Relaxed structures from a DFT study of a stack of amorphous HfO2 between TiN(001) electrodes

They can include metastable forms and reference structures, such as a clean host or a free molecule. Learned potentials proposed many of the starting structures, and made any amorphous part.

A periodic cell (Hf53N65O106Ti65), relaxed in r2SCAN:
289
Lattice="10.79 0 0 0 10.79 0 -0.3902 -0.1193 27.2244" pbc="T T T"
Ti 2.405 0.709 0.044
Ti 5.7 5.713 0.026
N 1.151 6.931 0.031
Ti 3.243 7.333 0.049
N 9.429 8.638 -0.002
N 0.325 0.304 0.06
N 4.482 1.152 0.051
Ti 6.539 1.667 0.067
N 8.629 1.982 0.066
Ti 10.695 2.302 0.088
Ti 8.165 4.06 0.061
Ti 1.623 4.916 0.052
N 7.777 6.142 0.051
Ti 9.854 6.548 0.083
Ti 7.322 8.131 0.063
Ti 0.753 9.031 0.101
Ti 4.874 9.873 0.075
Ti 9.074 10.764 0.111
N 2.402 0.728 2.132
Ti 4.478 1.143 2.126
N 6.545 1.57 2.136
N 10.704 2.385 2.126
Ti 2.003 2.793 2.097
N 4.058 3.223 2.088
Ti 6.123 3.629 2.092
N 8.202 4.054 2.128
Ti 10.294 4.47 2.088
N 1.575 4.87 2.109
Ti 3.627 5.299 2.085
N 5.711 5.71 2.092
Ti 7.785 6.132 2.141
N 9.865 6.538 2.141
Ti 1.155 6.938 2.142
N 3.231 7.364 2.112
Ti 5.314 7.788 2.13
N 7.373 8.206 2.121
Ti 9.446 8.606 2.081
Ti 2.819 9.443 2.056
N 4.883 9.862 2.138
Ti 6.946 10.299 2.07
Ti 0.326 0.323 2.16
Ti 8.624 1.98 2.15
N 0.742 9.027 2.155
N 9.04 10.699 2.15
N 4.47 1.149 4.248
N 8.623 1.973 4.25
Ti 10.697 2.387 4.221
N 1.983 2.804 4.224
Ti 4.054 3.227 4.213
N 6.128 3.636 4.214
Ti 8.205 4.048 4.228
N 10.285 4.464 4.224
Ti 1.581 4.875 4.208
N 3.64 5.293 4.223
Ti 5.703 5.711 4.22
N 7.795 6.127 4.236
N 1.154 6.954 4.229
Ti 3.225 7.381 4.225
N 5.307 7.787 4.217
Ti 7.388 8.217 4.241
N 9.455 8.617 4.245
Ti 0.739 9.041 4.244
N 2.816 9.448 4.238
Ti 4.887 9.857 4.244
N 6.962 10.276 4.238
N 0.324 0.316 4.268
Ti 2.402 0.719 4.263
Ti 6.549 1.549 4.254
Ti 9.873 6.545 4.255
Ti 9.037 10.685 4.273
Ti 1.963 2.8 6.349
N 4.05 3.218 6.329
Ti 6.13 3.623 6.324
N 8.21 4.04 6.333
Ti 10.299 4.464 6.338
N 5.721 5.709 6.304
Ti 7.803 6.113 6.345
Ti 1.135 6.958 6.311
N 3.232 7.372 6.315
Ti 5.329 7.796 6.303
N 7.396 8.2 6.343
Ti 0.32 0.331 6.377
N 2.386 0.749 6.365
Ti 4.458 1.171 6.392
N 6.548 1.553 6.35
Ti 8.616 1.979 6.354
N 10.69 2.391 6.381
N 1.567 4.88 6.366
Ti 3.65 5.269 6.375
N 9.876 6.533 6.355
Ti 9.475 8.607 6.391
N 0.738 9.039 6.352
Ti 2.806 9.468 6.417
N 4.89 9.868 6.352
Ti 6.965 10.267 6.391
N 9.038 10.688 6.391
Ti 3.238 7.346 8.289
Ti 2.333 0.785 8.426
Ti 6.56 1.538 8.404
Ti 4.053 3.295 8.4
N 6.129 3.625 8.378
Ti 8.201 3.975 8.39
N 10.289 4.462 8.436
Ti 5.718 5.736 8.359
Ti 9.962 6.503 8.425
N 1.169 6.971 8.419
N 5.315 7.791 8.405
Ti 7.39 8.225 8.399
Ti 0.724 9.001 8.402
Ti 4.942 9.799 8.397
N 4.447 1.176 8.548
N 8.585 1.957 8.522
Ti -0.116 2.449 8.529
N 1.958 2.825 8.457
Ti 1.527 4.88 8.5
N 3.642 5.334 8.53
N 7.811 6.103 8.478
N 2.833 9.421 8.542
Ti 9.029 10.701 8.469
N 0.32 0.335 8.566
N 9.496 8.604 8.562
N 6.963 10.238 8.577
O 8.189 4.036 10.446
O 5.738 5.751 10.416
O 10.389 2.29 10.513
O 7.639 8.132 10.48
O 0.757 9.223 10.524
O 2.44 0.578 10.628
O 6.534 1.294 10.581
O 4.072 3.345 10.594
O 1.679 5.181 10.58
Hf 7.697 5.967 10.623
O 9.837 6.479 10.593
O 4.798 10.047 10.64
Hf 4.443 1.416 10.706
Hf 3.773 5.341 10.721
Hf 2.841 9.255 10.663
O 9.004 10.64 10.697
O 3.427 7.385 11.133
Hf 0.305 0.576 11.205
Hf 8.319 2.21 11.241
Hf 9.722 8.487 11.159
Hf 6.78 9.874 11.256
Hf 0.546 5.576 12.172
O 5.711 8.465 12.533
O 8.336 9 12.639
O 7.229 3.033 12.744
O 7.645 6.116 12.68
O 1.283 1.368 12.796
O 4.166 1.636 12.775
O 9.586 1.556 12.81
O 4.222 5.409 12.808
O 10.502 7.404 12.769
O 2.633 9.271 12.826
O -0.108 9.917 12.796
O 6.972 0.255 12.947
O 10.007 4.317 12.97
O 1.883 3.996 13.063
Hf 3.976 7.487 13.269
O 1.874 6.598 13.527
Hf 2.788 0.433 13.743
Hf 3.791 3.596 13.697
Hf 7.189 7.772 13.808
Hf 8.961 10.65 13.804
Hf 7.784 4.475 13.868
Hf 0.388 2.851 13.961
Hf 0.83 8.461 14.127
O 5.471 7.17 14.683
O 4.427 10.284 14.724
Hf 6.098 0.723 14.774
O 2.448 2.19 14.839
O 7.375 9.398 15.014
O 5.006 2.349 15.139
O 6.251 4.698 15.086
O 8.044 1.174 15.166
O 2.939 7.892 15.174
O 1.746 10.147 15.173
O 9.933 9.571 15.31
O 8.955 3.863 15.379
O 0.581 4.622 15.438
O 8.172 6.54 15.362
O -0.089 1.536 15.495
O 3.441 4.521 15.485
Hf 2.043 5.979 15.608
O 0.289 7.158 15.788
Hf 9.747 5.509 16.407
Hf 6.206 6.2 16.388
Hf 3.761 9.405 16.45
Hf 3.54 2.608 16.608
Hf 0.407 10.622 16.649
O 6.201 -0.039 16.734
Hf 9.032 2.284 16.651
Hf 8.017 9.616 16.935
O 3.291 0.661 17.076
O 4.794 7.756 17.121
O 9.334 0.411 17.41
O 7.359 2.411 17.672
O 10.196 3.63 17.705
O 7.681 5.261 17.699
O 2.102 6.368 17.68
O 1.979 9.289 17.711
O 5.019 5.193 17.807
O 7.261 7.868 17.845
O 4.938 2.513 18.041
O 2.37 3.595 17.99
O 10.132 9.096 17.985
O 1.022 1.091 18.124
O 10.058 6.405 18.273
Hf 0.8 7.742 18.531
O 4.49 9.874 18.486
Hf 5.954 0.821 18.674
Hf 6.398 3.849 18.687
O 7.567 10.406 18.851
Hf 3.291 5.226 18.95
Hf 2.678 0.103 19.057
Hf 0.684 2.879 19.123
Hf 5.388 8.093 19.054
Hf 8.317 6.514 19.407
Hf 9.522 10.381 19.594
O 9.743 1.597 19.793
O 3.8 7.045 19.934
O 6.829 2.117 20.077
O 6.385 6.627 20.09
O 0.708 10.036 20.105
O 4.437 1.005 20.194
O 4.698 4.217 20.229
O 7.627 4.541 20.235
O 8.651 8.478 20.191
O 1.957 1.633 20.421
O 2.069 4.362 20.406
O 1.153 7.086 20.395
O 10.345 3.82 20.554
O 5.957 9.338 20.611
O 3.057 9.643 20.762
Hf 8.537 2.803 20.869
O 9.368 6.251 21.198
Hf 3.437 2.846 21.488
Hf 0.447 5.357 21.509
Hf 5.749 5.37 21.681
Hf 1.507 -0.02 21.836
Hf 2.788 7.639 21.77
Hf 7.657 9.064 21.845
Hf 4.719 10.441 21.811
O 9.065 10.62 21.788
O 3.295 0.959 22.556
O 6.656 7.238 22.644
O 4.976 3.504 22.697
O 4.168 6.17 22.663
O 8.418 2.368 22.778
O 1.718 6.236 22.831
O 4.273 8.668 22.78
O 2.218 3.546 22.949
O 1.711 9.114 22.922
O 0.54 1.21 23.048
O 7.092 4.779 23.01
O 6.441 10.38 22.956
O 10.078 4.803 23.117
Hf 8.548 6.198 23.067
O 8.995 8.205 23.106
Hf 9.436 0.991 23.593
Hf 2.957 5.233 24.306
Hf 5.173 7.556 24.303
Hf 5.937 3.593 24.603
Hf 1.725 2.385 24.667
O 5.126 5.555 24.986
O 3.086 7.256 24.987
Hf 2.326 9.275 24.971
O 8.567 10.519 24.957
O 6.116 1.615 25.07
O 10.353 2.301 25.059
O 3.613 3.306 25.094
Hf 9.845 4.315 25.108
O 9.255 6.388 25.056
O 6.943 8.28 25.118
Hf 9.21 8.473 25.121
O 4.546 9.541 25.127
Hf 6.398 10.447 25.068
O 2.13 0.503 25.164
O 7.861 3.891 25.241
O 1.196 4.559 25.151
O 0.341 8.932 25.216
N 1.608 2.636 27.068
N 5.73 3.558 27.062
N 2.434 9.295 27.135
Ti 3.679 3.091 27.207
N 9.904 4.334 27.209
N 3.244 5.181 27.172
N 4.921 7.654 27.197
N 6.568 10.208 27.181
